Relaxed structures from a DFT study of F on O's site next to Mg on Hf's site in HfZrO4 (Pc); polar orthorhombic phase, Hf and Zr in alternate (001) planes, on the O site with 2 Hf at 2.04 to 2.13 Å and 1 Zr at 2.17 Å

They can include metastable forms, forms that only their symmetry keeps from distorting, and reference structures, such as a clean host or a free molecule. Many lattices were held, and may come from another functional. Learned potentials proposed many of the starting structures, and made any amorphous part.

A supercell with the defect (51 Hf, 1 Mg, 208 O and 52 Zr atoms, charge -2), relaxed in r2SCAN:
312
Lattice="-5.2654 -15.1533 0.008 0.0231 5.0511 -15.2342 15.7886 0 5.0542" pbc="T T T"
O -3.819 -10.299 -13.959
O 1.446 -0.19 -13.972
O -1.185 0.198 -13.958
O -1.175 -4.838 -13.934
O 0.724 -7.938 -13.43
O 0.714 -2.882 -13.411
O -1.927 -2.162 -13.405
O 0.708 2.166 -13.416
O 3.344 2.883 -13.416
O -1.898 -7.234 -13.304
Zr -2.761 -8.902 -12.687
Zr 2.489 -8.917 -12.704
Zr -0.168 -6.235 -12.709
Zr -2.767 -3.924 -12.746
Zr 2.481 -3.871 -12.702
Zr -0.143 -1.197 -12.694
Zr 5.127 -1.184 -12.702
Zr 2.493 1.182 -12.698
Zr 5.131 3.872 -12.706
O -4.026 -10.303 -11.395
O 1.247 -10.294 -11.412
O -1.381 -9.912 -11.409
O 3.878 -9.911 -11.418
O 1.245 -5.243 -11.412
O 6.491 -5.238 -11.42
O -1.389 -4.854 -11.394
O 3.871 -4.858 -11.417
O 1.244 -0.192 -11.414
O 6.509 -0.19 -11.422
O 3.876 0.191 -11.419
O 9.139 0.198 -11.422
O 11.775 4.859 -11.428
O 1.932 -7.915 -10.866
O 7.179 -7.911 -10.879
O 4.555 -7.241 -10.868
O 1.925 -2.86 -10.862
O 7.18 -2.854 -10.873
O 4.555 -2.188 -10.869
O 9.816 -2.192 -10.887
O 1.926 2.187 -10.866
O 7.192 2.194 -10.875
O 12.454 2.198 -10.878
O 4.559 2.858 -10.87
O 9.824 2.863 -10.876
O -3.332 -7.926 -10.825
O -0.686 -7.227 -10.813
O -0.699 -2.186 -10.849
Hf -2.444 -11.272 -10.159
Hf 0.193 -8.927 -10.155
Hf 5.454 -8.931 -10.166
Hf 10.757 -8.898 -10.175
Hf -2.433 -6.227 -10.154
Hf 2.816 -6.219 -10.164
Hf 8.077 -6.223 -10.169
Hf 0.188 -3.887 -10.159
Hf 5.449 -3.877 -10.164
Hf 10.733 -3.899 -10.174
Hf 2.82 -1.173 -10.162
Hf 8.095 -1.175 -10.169
Hf 13.359 -1.175 -10.166
Hf 0.188 1.169 -10.159
Hf 5.457 1.172 -10.166
Hf 10.723 1.174 -10.171
Hf 8.089 3.881 -10.17
Hf 13.363 3.887 -10.176
O -3.828 -10.296 -8.884
O 1.44 -10.293 -8.892
O 6.702 -10.29 -8.901
O -1.195 -9.91 -8.893
O 4.07 -9.91 -8.895
O 9.331 -9.911 -8.905
O 11.934 -5.251 -8.932
O 1.436 -5.242 -8.888
O 6.689 -5.241 -8.899
O -1.195 -4.857 -8.878
O 4.064 -4.857 -8.896
O 9.31 -4.846 -8.912
O 1.436 -0.193 -8.891
O 6.704 -0.192 -8.9
O 11.971 -0.181 -8.908
O 4.071 0.191 -8.898
O 9.339 0.19 -8.903
O 8.597 -7.208 -8.352
O 11.239 -2.878 -8.355
O 5.966 2.162 -8.352
O 3.33 2.888 -8.351
O 8.597 2.888 -8.352
O 13.864 2.889 -8.357
O 11.219 -7.958 -8.329
O 0.702 -7.943 -8.33
O 5.965 -7.937 -8.348
O -1.935 -7.208 -8.321
O 3.331 -7.212 -8.341
O 0.697 -2.889 -8.334
O 5.962 -2.887 -8.343
O 3.331 -2.163 -8.345
O 8.596 -2.159 -8.348
O 0.696 2.163 -8.346
O 11.228 2.166 -8.35
Zr 10.412 -6.214 -7.67
Zr -0.145 -11.286 -7.62
Zr 5.121 -11.285 -7.619
Zr -2.779 -8.918 -7.616
Zr 2.488 -8.917 -7.614
Zr 7.763 -8.914 -7.632
Zr -0.147 -6.238 -7.609
Zr 5.119 -6.233 -7.623
Zr 2.485 -3.863 -7.613
Zr 7.755 -3.87 -7.63
Zr -0.145 -1.183 -7.613
Zr 5.118 -1.181 -7.617
Zr 10.395 -1.191 -7.631
Zr 2.487 1.186 -7.619
Zr 7.754 1.182 -7.625
Zr 13.024 1.184 -7.632
Zr 15.657 3.88 -7.645
O 11.78 -5.253 -6.356
O 9.148 -4.855 -6.355
O 11.766 -0.189 -6.351
O -4.03 -10.288 -6.337
O 1.235 -10.294 -6.336
O 6.503 -10.291 -6.343
O -1.394 -9.909 -6.343
O 3.868 -9.912 -6.336
O 9.134 -9.911 -6.347
O 1.237 -5.24 -6.332
O 6.506 -5.241 -6.344
O -1.398 -4.866 -6.321
O 3.869 -4.863 -6.338
O 1.235 -0.193 -6.331
O 6.499 -0.187 -6.34
O 3.862 0.189 -6.34
O 9.134 0.193 -6.346
O 14.395 0.189 -6.35
O -3.353 -12.955 -5.805
O -0.711 -12.301 -5.812
O -3.345 -7.906 -5.794
O 1.921 -7.91 -5.789
O 7.186 -7.909 -5.795
O -0.708 -7.245 -5.778
O 4.553 -7.243 -5.792
O 9.822 -7.239 -5.798
O 1.92 -2.856 -5.783
O 7.186 -2.86 -5.793
O 12.448 -2.865 -5.808
O -0.715 -2.194 -5.783
O 4.55 -2.194 -5.794
O 9.818 -2.19 -5.797
O 7.19 2.194 -5.8
O 12.448 2.193 -5.802
O 9.82 2.862 -5.799
O 15.08 2.856 -5.809
Hf -2.445 -11.27 -5.086
Hf 2.811 -11.272 -5.075
Hf 8.085 -11.275 -5.092
Hf 0.182 -8.942 -5.068
Hf 5.452 -8.93 -5.085
Hf 10.715 -8.924 -5.097
Hf -2.446 -6.238 -5.056
Hf 2.815 -6.226 -5.079
Hf 8.096 -6.223 -5.099
Hf 0.185 -3.88 -5.072
Hf 5.45 -3.877 -5.085
Hf 10.73 -3.879 -5.105
Hf 2.815 -1.158 -5.063
Hf 8.083 -1.171 -5.089
Hf 13.343 -1.189 -5.103
Hf 0.194 1.176 -5.072
Hf 5.446 1.179 -5.073
Hf 10.714 1.171 -5.094
O -3.825 -10.294 -3.829
O 1.438 -10.282 -3.816
O 6.699 -10.293 -3.823
O -1.206 -9.925 -3.827
O 4.07 -9.912 -3.817
O 9.328 -9.912 -3.826
O 1.433 -5.241 -3.814
O 6.698 -5.247 -3.824
O 11.963 -5.243 -3.832
O -1.198 -4.86 -3.803
O 4.066 -4.863 -3.819
O 9.33 -4.858 -3.83
O 1.437 -0.173 -3.799
O 6.705 -0.196 -3.821
O 11.962 -0.194 -3.831
O 4.084 0.173 -3.822
O 9.332 0.189 -3.827
O 14.594 0.19 -3.832
O -4.584 -12.974 -3.275
O 0.707 -12.984 -3.272
O -1.933 -12.284 -3.313
O 3.334 -12.265 -3.266
O 8.588 -12.266 -3.274
O 0.695 -7.936 -3.264
O 5.958 -7.942 -3.265
O 11.216 -7.941 -3.272
O 3.327 -7.216 -3.265
O 8.588 -7.212 -3.273
O 0.692 -2.884 -3.26
O 5.958 -2.893 -3.269
O 11.223 -2.89 -3.276
O 3.325 -2.175 -3.267
O 8.59 -2.164 -3.271
O 13.852 -2.164 -3.276
O 11.224 2.161 -3.277
O -1.941 -7.222 -3.247
Zr 10.381 -11.285 -2.552
Zr 10.38 -6.233 -2.553
Zr 7.746 -3.87 -2.551
Zr 13.013 -3.873 -2.552
Zr 10.379 -1.186 -2.551
Zr 13.015 1.18 -2.558
Zr -2.797 -13.908 -2.461
Zr -0.198 -11.293 -2.485
Zr 5.117 -11.285 -2.545
Zr -2.771 -8.965 -2.486
Zr 2.474 -8.924 -2.534
Zr 7.751 -8.919 -2.546
Zr -0.162 -6.247 -2.525
Zr 5.113 -6.237 -2.544
Zr 2.479 -3.871 -2.536
Zr -0.144 -1.173 -2.534
Zr 5.11 -1.18 -2.542
Zr 7.739 1.189 -2.548
O 1.253 -10.31 -1.255
O 6.499 -10.293 -1.265
O -1.353 -9.864 -1.27
O 3.871 -9.91 -1.261
O 9.128 -9.912 -1.268
O 1.226 -5.241 -1.257
O 6.494 -5.243 -1.265
O 11.757 -5.24 -1.272
O 3.858 -4.871 -1.262
O 9.126 -4.859 -1.27
O 6.49 -0.189 -1.265
O 11.76 -0.192 -1.273
O 3.853 0.158 -1.264
O 9.129 0.188 -1.27
O 14.391 0.188 -1.277
O -1.407 -4.854 -1.248
O 1.221 -0.217 -1.243
O -0.724 -12.341 -0.762
O -3.395 -12.961 -0.73
O 1.931 -12.971 -0.708
O 7.176 -12.962 -0.721
O 4.55 -12.292 -0.716
O 9.806 -12.297 -0.731
O 1.904 -7.915 -0.716
O 7.175 -7.911 -0.718
O -0.708 -7.221 -0.685
O 4.544 -7.245 -0.712
O 9.807 -7.242 -0.727
O 1.91 -2.868 -0.708
O 7.177 -2.86 -0.719
O 12.442 -2.858 -0.725
O -0.726 -2.196 -0.706
O 4.539 -2.208 -0.715
O 9.809 -2.193 -0.72
Hf 0.158 -13.958 -0.009
Hf 5.441 -13.98 -0.01
Hf 2.806 -11.273 -0.007
Hf 8.08 -11.277 -0.009
Hf 0.137 -8.967 -0.008
Hf 5.441 -8.933 -0.008
Hf 10.718 -8.927 -0.009
Hf 2.798 -6.236 -0.005
Hf 8.078 -6.225 -0.011
Hf 0.174 -3.881 0.001
Hf 5.439 -3.882 -0.007
Hf 10.709 -3.88 -0.013
Hf 2.803 -1.174 -0.002
Hf 8.069 -1.168 -0.013
Hf 13.342 -1.172 -0.017
Mg -2.424 -11.345 0.102
O 11.961 -5.23 1.247
O 11.954 -0.189 1.247
O 9.321 0.189 1.249
O 14.587 0.189 1.24
O -1.206 -14.969 1.262
O 1.421 -10.295 1.258
O 6.687 -10.294 1.255
O 4.054 -9.911 1.259
O 9.324 -9.908 1.254
O 6.69 -5.245 1.255
O 4.055 -4.863 1.258
O 9.325 -4.865 1.252
O 6.694 -0.203 1.262
O 5.943 -12.993 1.808
O 3.321 -12.266 1.813
O 8.568 -12.267 1.798
O 5.944 -7.939 1.809
O 11.221 -7.916 1.771
O 3.317 -7.215 1.814
O 8.576 -7.214 1.804
O 5.95 -2.892 1.81
O 11.214 -2.884 1.803
O 8.585 -2.166 1.806
O 13.846 -2.162 1.798
Zr 7.744 -13.966 2.529
Zr 5.102 -11.287 2.533
Zr 10.384 -11.271 2.542
Zr 7.738 -8.92 2.532
Zr 10.38 -6.248 2.53
Zr 7.741 -3.869 2.529
Zr 13.007 -3.865 2.527
Zr 10.372 -1.181 2.526
O 11.665 -10.191 3.729
O 9.074 -9.916 3.813
O 11.748 -5.231 3.804
O 14.386 0.194 3.796
O 9.776 -12.287 4.358
O 12.431 -7.883 4.358
